Relaxed structures from a DFT study of Si on In's site at the P core of the 30° Shockley partial in InP (F-43m)

They can include metastable forms and reference structures, such as a clean host or a free molecule. Learned potentials proposed many of the starting structures, and made any amorphous part.

The defect in the dipole's cell (In287P288Si, charge -1), relaxed in r2SCAN:
576
Lattice="22.3452 -20.4671 0.9988 21.172 20.4671 -0.9253 0 0 16.707" pbc="T T T"
P 13.007 9.785 -0.407
In 29.971 10.673 -0.36
In 27.567 7.25 -0.254
In 15.436 10.628 -0.275
P 17.893 6.378 -0.229
P 25.159 6.387 -0.194
In 20.313 7.222 -0.192
P 20.286 9.779 -0.204
P 27.554 9.812 -0.246
In 22.702 10.627 -0.198
P 15.467 13.191 -0.248
P 22.702 13.184 -0.157
In 17.892 14.042 -0.168
In 25.113 14.032 -0.183
In 25.226 3.83 -0.136
P 17.964 16.6 -0.074
P 25.123 16.588 -0.104
In 15.838 0.412 0.028
In 22.943 0.418 0.02
In 20.388 17.469 -0.049
P 13.51 -0.538 0.137
In 13.573 -3.113 0.239
In 27.998 -2.977 0.232
P 32.976 -3.741 0.367
In 32.949 -6.321 0.482
P 11.256 -4.195 0.469
P 8.828 -7.231 0.682
In 6.34 -3.004 0.763
In 35.417 -2.925 0.85
P 6.396 -0.443 0.88
In 4.066 0.468 1.001
P 42.963 -0.44 1.105
In 40.569 0.426 1.168
P 4.41 3.004 1.247
P 35.62 -0.392 1.278
In 6.87 3.816 1.31
P 6.926 6.377 1.419
In 35.923 3.903 1.514
P 35.962 6.453 1.546
Si 10.544 -6.03 1.623
P 9.977 -0.724 1.65
In 9.363 7.199 1.615
P 11.891 2.891 1.716
P 33.521 3.132 1.687
In 31.149 7.299 1.701
P 31.126 9.842 1.738
In 11.796 10.67 1.663
In 14.296 3.809 1.841
P 14.243 6.371 1.761
P 28.765 6.393 1.829
In 16.667 7.221 1.849
P 16.654 9.781 1.824
In 26.315 10.629 1.844
In 28.829 3.834 1.887
P 21.526 6.374 1.903
In 23.939 7.222 1.893
P 23.906 9.776 1.886
In 19.075 10.63 1.883
P 19.092 13.189 1.923
P 26.277 13.178 1.904
In 21.509 14.043 1.942
P 31.265 -0.451 1.977
P 19.183 2.972 1.95
P 26.43 2.972 1.956
In 21.596 3.819 1.966
P 21.564 16.601 2.037
In 23.977 17.465 2.013
P 24.177 -0.441 2.106
In 12.225 0.366 2.134
In 19.342 0.421 2.128
In 26.577 0.418 2.069
In 21.936 -16.618 2.248
P 16.944 -0.433 2.179
P 19.529 -17.481 2.294
P 22.006 -14.06 2.329
In 24.421 -13.211 2.337
P 19.573 -7.235 2.342
In 21.985 -6.394 2.331
P 21.93 -3.838 2.256
In 17.092 -2.989 2.287
In 24.342 -2.993 2.265
In 33.509 0.666 2.331
In 17.195 -13.185 2.388
P 24.445 -10.651 2.365
P 17.198 -10.634 2.411
In 19.603 -9.79 2.364
In 26.866 -9.809 2.413
P 26.857 -7.249 2.38
In 14.711 -6.403 2.356
P 14.698 -3.847 2.398
P 29.234 -3.838 2.353
In 31.653 -2.948 2.392
In 12.354 -9.781 2.49
P 12.27 -7.207 2.541
In 29.279 -6.396 2.457
In 9.966 -3.259 2.497
P 31.729 -10.69 2.558
P 34.164 -7.221 2.598
In 7.508 -6.431 2.743
In 36.599 -6.399 2.828
P 7.512 -3.878 2.811
In 7.858 0.399 2.805
P 36.658 -3.84 2.92
In 39.105 -3.007 3.021
P 2.977 -0.44 3.108
P 39.37 -0.457 3.238
In 0.59 0.434 3.165
In 36.979 0.381 3.347
P 8.139 2.913 3.384
P 37.096 2.966 3.564
In 34.765 7.308 3.644
In 10.594 3.711 3.741
P 10.588 6.299 3.724
In 32.382 3.996 3.803
P 32.345 6.523 3.793
In 13.002 7.207 3.831
P 13.007 9.782 3.77
In 29.92 10.671 3.843
In 27.557 7.239 3.92
P 27.521 9.792 3.925
In 15.432 10.634 3.902
P 15.456 13.198 3.93
P 15.527 2.968 3.968
P 30.038 2.973 3.963
In 17.953 3.814 4.024
In 25.218 3.822 4.037
P 17.889 6.372 3.95
P 25.152 6.378 3.98
In 20.309 7.22 3.987
P 20.287 9.778 3.972
In 22.703 10.631 3.979
P 22.703 13.191 4.027
In 17.882 14.041 4.014
In 25.11 14.051 4.003
In 30.124 0.393 4.105
P 22.815 2.968 4.062
P 17.942 16.6 4.117
P 25.173 16.613 4.084
In 20.364 17.463 4.133
P 27.734 -0.45 4.195
P 20.58 -0.442 4.202
In 15.659 0.421 4.23
In 22.973 0.415 4.185
P 23.132 -17.474 4.335
In 25.553 -16.612 4.341
In 20.713 -2.995 4.338
In 18.316 -16.624 4.391
P 25.63 -14.055 4.43
In 20.794 -13.207 4.422
P 20.811 -10.648 4.45
In 23.224 -9.801 4.449
P 23.205 -7.244 4.425
In 18.337 -6.401 4.422
P 18.312 -3.844 4.369
P 25.565 -3.847 4.373
In 27.984 -2.993 4.416
P 13.225 -0.435 4.366
P 18.387 -14.062 4.462
In 28.057 -13.214 4.497
P 28.094 -10.65 4.512
In 15.983 -9.788 4.501
P 15.922 -7.237 4.463
In 25.625 -6.403 4.456
P 32.992 -3.729 4.541
In 13.471 -2.986 4.478
P 13.572 -10.61 4.577
In 30.521 -9.799 4.626
P 30.535 -7.225 4.564
In 11.079 -6.331 4.674
In 32.955 -6.312 4.657
P 11.064 -3.744 4.748
P 8.702 -7.254 4.83
In 6.413 -2.989 4.933
In 35.458 -2.967 5.02
P 6.739 -0.432 5.006
In 4.297 0.428 5.143
In 33.596 0.659 5.129
P 42.883 -0.443 5.295
In 40.494 0.429 5.371
P 4.445 2.984 5.414
P 35.842 -0.468 5.481
In 6.887 3.812 5.463
P 6.936 6.376 5.582
In 35.949 3.912 5.667
P 35.969 6.462 5.72
In 9.368 7.2 5.782
In 11.797 10.673 5.837
P 11.841 2.88 5.925
P 33.566 3.11 5.861
P 14.231 6.356 5.944
In 31.141 7.303 5.902
P 31.127 9.843 5.916
In 14.272 3.789 6.031
In 28.816 3.834 6.03
P 28.757 6.392 6.003
In 16.658 7.213 6.026
P 16.65 9.775 5.998
In 26.312 10.623 6.024
P 19.191 2.973 6.125
P 26.419 2.969 6.13
In 21.603 3.819 6.143
P 21.528 6.374 6.079
In 23.94 7.22 6.069
P 23.903 9.776 6.065
In 19.073 10.624 6.058
P 19.09 13.183 6.099
P 26.285 13.176 6.082
In 21.505 14.043 6.122
P 31.472 -0.379 6.18
P 21.565 16.602 6.205
In 23.975 17.478 6.177
P 16.968 -0.44 6.277
P 24.148 -0.448 6.298
In 19.361 0.421 6.265
In 26.538 0.416 6.27
In 21.922 -16.615 6.426
P 21.923 -3.841 6.441
In 17.101 -2.995 6.448
In 24.335 -2.998 6.446
P 19.512 -17.479 6.47
P 22 -14.057 6.505
In 24.414 -13.2 6.515
P 24.447 -10.642 6.54
In 19.602 -9.791 6.541
P 19.564 -7.236 6.514
In 21.979 -6.397 6.505
P 14.713 -3.862 6.528
P 29.262 -3.816 6.526
In 17.202 -13.181 6.561
P 17.193 -10.628 6.586
In 26.87 -9.8 6.591
P 26.867 -7.238 6.555
In 14.737 -6.42 6.58
In 29.291 -6.379 6.632
In 31.683 -2.904 6.567
In 12.102 0.392 6.564
P 31.731 -10.69 6.732
In 12.372 -9.809 6.69
P 12.34 -7.269 6.706
P 34.163 -7.219 6.775
In 7.516 -6.453 6.936
In 9.92 -3.092 6.949
In 36.597 -6.402 7.019
P 7.52 -3.902 7.015
P 36.646 -3.844 7.128
In 39.085 -2.991 7.211
P 3.006 -0.426 7.198
In 7.68 0.446 7.241
In 0.611 0.436 7.283
P 39.31 -0.438 7.462
In 36.918 0.463 7.602
P 8.09 2.968 7.585
P 9.93 -0.621 7.763
P 37.095 3.02 7.753
In 34.763 7.287 7.832
In 10.563 3.74 7.943
P 10.578 6.321 7.905
P 13.008 9.789 7.947
In 32.366 3.91 7.953
P 32.354 6.461 7.961
In 12.999 7.215 8.009
In 29.916 10.647 8.021
P 15.556 2.972 8.14
P 30 3.003 8.129
P 17.896 6.386 8.126
In 27.553 7.223 8.101
P 27.517 9.778 8.104
In 15.437 10.63 8.08
P 15.467 13.192 8.108
In 30.179 0.456 8.21
P 22.814 2.967 8.243
In 17.968 3.833 8.196
In 25.22 3.819 8.218
P 25.145 6.374 8.16
In 20.316 7.226 8.163
P 20.286 9.782 8.151
In 22.702 10.628 8.158
P 22.698 13.185 8.206
In 17.892 14.042 8.191
In 25.106 14.036 8.183
P 27.786 -0.435 8.341
P 17.962 16.601 8.282
P 25.128 16.592 8.256
In 20.385 17.469 8.31
P 20.537 -0.434 8.389
In 15.857 0.435 8.384
In 22.941 0.413 8.374
P 23.137 -17.474 8.5
In 25.561 -16.615 8.5
P 25.58 -3.84 8.546
In 20.702 -2.987 8.517
P 13.521 -0.487 8.494
In 18.328 -16.614 8.575
P 18.39 -14.055 8.64
P 25.633 -14.057 8.596
In 20.797 -13.203 8.601
P 20.816 -10.645 8.624
In 23.229 -9.798 8.626
P 23.211 -7.241 8.596
In 18.359 -6.394 8.611
In 25.63 -6.397 8.629
P 18.298 -3.835 8.551
In 13.548 -3.046 8.643
In 27.998 -2.979 8.584
In 28.062 -13.224 8.666
P 28.093 -10.658 8.687
In 15.982 -9.793 8.688
P 15.954 -7.238 8.669
P 30.53 -7.23 8.741
P 32.976 -3.74 8.721
P 13.574 -10.628 8.782
In 30.52 -9.804 8.801
In 32.95 -6.32 8.835
In 11.183 -6.572 8.858
P 11.225 -4.054 8.865
P 8.738 -7.28 8.995
In 6.348 -3.008 9.109
In 35.417 -2.923 9.202
P 6.395 -0.442 9.239
In 4.062 0.467 9.358
P 42.963 -0.439 9.46
In 40.569 0.427 9.522
P 35.621 -0.391 9.63
P 4.407 3.004 9.602
In 6.86 3.832 9.665
P 6.923 6.389 9.775
In 35.925 3.898 9.869
P 35.965 6.448 9.91
P 9.977 -0.643 10.005
P 33.522 3.13 10.041
In 9.362 7.202 9.97
In 11.796 10.672 10.017
P 11.894 2.917 10.072
P 14.247 6.381 10.116
In 31.151 7.299 10.057
P 31.139 9.841 10.09
In 14.304 3.821 10.197
In 28.83 3.832 10.242
P 28.767 6.391 10.183
In 16.672 7.227 10.205
In 23.942 7.225 10.25
P 16.657 9.786 10.179
P 23.91 9.782 10.243
In 19.079 10.633 10.239
In 26.321 10.631 10.203
P 31.265 -0.451 10.332
P 19.185 2.974 10.305
P 26.43 2.972 10.311
In 21.598 3.822 10.321
P 21.528 6.377 10.258
P 19.098 13.192 10.282
P 26.319 13.187 10.251
In 21.516 14.044 10.308
In 26.578 0.418 10.423
P 21.567 16.602 10.393
In 23.98 17.466 10.371
P 16.948 -0.432 10.534
P 24.178 -0.441 10.46
In 12.247 0.403 10.501
In 19.346 0.423 10.484
P 19.528 -17.48 10.647
In 21.935 -16.617 10.602
P 21.937 -3.838 10.606
In 17.098 -2.989 10.645
In 24.347 -2.993 10.617
P 22.005 -14.059 10.682
In 17.198 -13.191 10.74
In 24.421 -13.21 10.691
P 24.444 -10.651 10.717
In 19.609 -9.793 10.715
P 19.586 -7.238 10.694
P 26.856 -7.249 10.731
In 21.994 -6.394 10.681
P 29.234 -3.839 10.707
In 31.653 -2.948 10.745
In 33.51 0.664 10.685
P 17.205 -10.64 10.76
In 26.865 -9.809 10.766
In 14.755 -6.419 10.781
In 29.278 -6.396 10.809
P 14.71 -3.856 10.754
P 31.729 -10.688 10.913
In 12.391 -9.812 10.914
In 9.974 -3.116 10.857
P 12.363 -7.269 10.973
P 34.163 -7.219 10.953
In 7.557 -6.438 11.102
P 7.563 -3.885 11.144
In 36.597 -6.398 11.183
In 7.831 0.423 11.168
P 36.657 -3.838 11.274
In 39.103 -3.006 11.376
P 2.976 -0.44 11.466
In 0.588 0.436 11.521
P 39.37 -0.457 11.592
In 36.98 0.379 11.701
P 8.136 2.927 11.736
P 37.097 2.963 11.92
In 34.772 7.301 12.019
In 10.596 3.715 12.104
P 10.587 6.303 12.081
P 32.349 6.52 12.147
P 13.007 9.784 12.125
In 32.383 3.995 12.158
In 13.002 7.209 12.187
In 29.939 10.671 12.199
P 15.528 2.965 12.321
P 30.038 2.974 12.319
P 17.891 6.373 12.305
P 25.158 6.384 12.335
In 20.312 7.223 12.342
In 27.565 7.245 12.275
P 20.294 9.782 12.327
P 27.535 9.799 12.28
In 15.432 10.635 12.257
In 22.711 10.635 12.337
P 15.455 13.199 12.284
P 22.819 2.973 12.416
In 17.954 3.815 12.379
In 25.222 3.827 12.391
P 22.736 13.195 12.383
In 17.881 14.042 12.369
In 25.157 14.047 12.367
P 25.196 16.612 12.43
P 27.735 -0.449 12.549
In 22.977 0.421 12.539
In 30.124 0.395 12.46
P 17.942 16.6 12.47
In 20.363 17.465 12.487
P 20.585 -0.437 12.558
In 15.661 0.416 12.588
P 23.131 -17.472 12.689
In 18.316 -16.624 12.745
In 25.552 -16.613 12.697
P 18.334 -3.844 12.715
P 25.567 -3.846 12.727
In 20.728 -2.99 12.689
P 13.226 -0.445 12.721
P 18.388 -14.062 12.818
P 25.629 -14.055 12.785
In 20.794 -13.207 12.776
P 20.812 -10.647 12.805
In 23.225 -9.8 12.803
P 15.983 -7.251 12.848
P 23.21 -7.242 12.779
In 18.375 -6.399 12.788
In 25.628 -6.402 12.809
In 13.476 -3 12.83
In 27.985 -2.992 12.77
In 28.056 -13.213 12.857
P 28.092 -10.65 12.868
In 15.997 -9.797 12.856
P 30.533 -7.224 12.918
P 32.99 -3.729 12.895
P 13.597 -10.629 12.984
In 30.52 -9.798 12.981
In 32.952 -6.312 13.011
P 11.07 -3.806 13.044
In 11.22 -6.419 13.133
P 8.784 -7.247 13.16
In 6.443 -3.007 13.274
In 35.457 -2.967 13.375
P 6.741 -0.446 13.359
In 4.299 0.424 13.5
In 33.596 0.658 13.484
P 42.882 -0.442 13.649
In 40.492 0.431 13.726
P 35.842 -0.469 13.836
P 4.448 2.981 13.768
In 6.891 3.804 13.827
P 6.936 6.37 13.94
In 35.952 3.904 14.025
P 35.978 6.449 14.085
In 9.367 7.2 14.139
P 33.566 3.108 14.215
In 11.796 10.672 14.192
P 11.84 2.863 14.281
P 14.23 6.35 14.297
In 31.156 7.327 14.252
P 31.178 9.863 14.256
In 14.268 3.78 14.385
In 28.82 3.848 14.385
P 21.534 6.379 14.434
P 28.771 6.408 14.357
In 16.656 7.21 14.379
In 23.947 7.227 14.424
P 16.65 9.773 14.351
P 23.917 9.783 14.421
In 19.073 10.624 14.411
In 26.331 10.629 14.382
P 19.096 13.184 14.449
P 26.354 13.183 14.447
P 31.472 -0.379 14.534
P 19.193 2.975 14.479
P 26.424 2.977 14.484
In 21.605 3.823 14.497
In 21.512 14.042 14.467
In 23.983 17.475 14.522
P 16.971 -0.445 14.631
In 19.361 0.423 14.619
In 26.542 0.422 14.624
P 21.571 16.602 14.553
P 24.153 -0.442 14.652
P 19.511 -17.478 14.825
In 21.921 -16.614 14.781
P 14.748 -3.9 14.844
P 21.929 -3.837 14.797
In 17.113 -3.002 14.789
In 24.34 -2.993 14.801
P 21.999 -14.056 14.86
In 17.205 -13.179 14.919
In 24.413 -13.199 14.87
P 24.446 -10.641 14.895
In 19.604 -9.791 14.899
In 26.869 -9.799 14.947
P 19.586 -7.236 14.881
P 26.866 -7.237 14.911
In 14.649 -6.477 14.9
In 21.994 -6.394 14.864
P 29.261 -3.815 14.881
In 31.682 -2.904 14.921
In 12.094 0.367 14.921
P 17.199 -10.629 14.95
In 12.392 -9.634 15.037
In 29.29 -6.379 14.987
P 31.73 -10.69 15.087
P 34.161 -7.22 15.129
P 12.263 -7.135 15.302
In 7.604 -6.451 15.276
In 9.941 -3.178 15.274
In 36.595 -6.402 15.372
P 7.522 -3.908 15.373
P 36.646 -3.844 15.482
In 39.084 -2.991 15.564
P 3.006 -0.428 15.551
In 0.612 0.436 15.635
In 7.708 0.411 15.593
P 39.31 -0.439 15.816
P 8.101 2.941 15.939
In 36.919 0.46 15.958
P 9.944 -0.699 16.115
P 37.097 3.015 16.112
In 34.759 7.308 16.177
In 10.566 3.731 16.298
In 32.367 3.915 16.305
P 10.578 6.314 16.259
P 32.355 6.466 16.314
In 12.998 7.211 16.362
P 15.548 2.954 16.493
P 30.001 3.006 16.482
In 17.96 3.823 16.549
In 30.18 0.459 16.563
P 22.819 2.973 16.596
P 20.539 -0.431 16.742
P 27.787 -0.432 16.695
P 23.139 -17.474 16.853
In 18.328 -16.613 16.932
In 25.563 -16.616 16.854
P 25.633 -14.058 16.95
P 18.299 -3.833 16.904
P 25.579 -3.838 16.902
In 20.702 -2.985 16.871
P 18.391 -14.055 16.998
In 20.797 -13.202 16.957
In 28.064 -13.228 17.022
P 28.093 -10.661 17.041
P 20.817 -10.644 16.983
In 15.975 -9.781 17.046
In 23.229 -9.797 16.982
P 15.951 -7.23 16.991
P 23.214 -7.239 16.959
In 18.351 -6.392 16.959
In 25.632 -6.395 16.987
P 13.566 -10.61 17.104
P 30.53 -7.23 17.096
In 30.519 -9.805 17.155
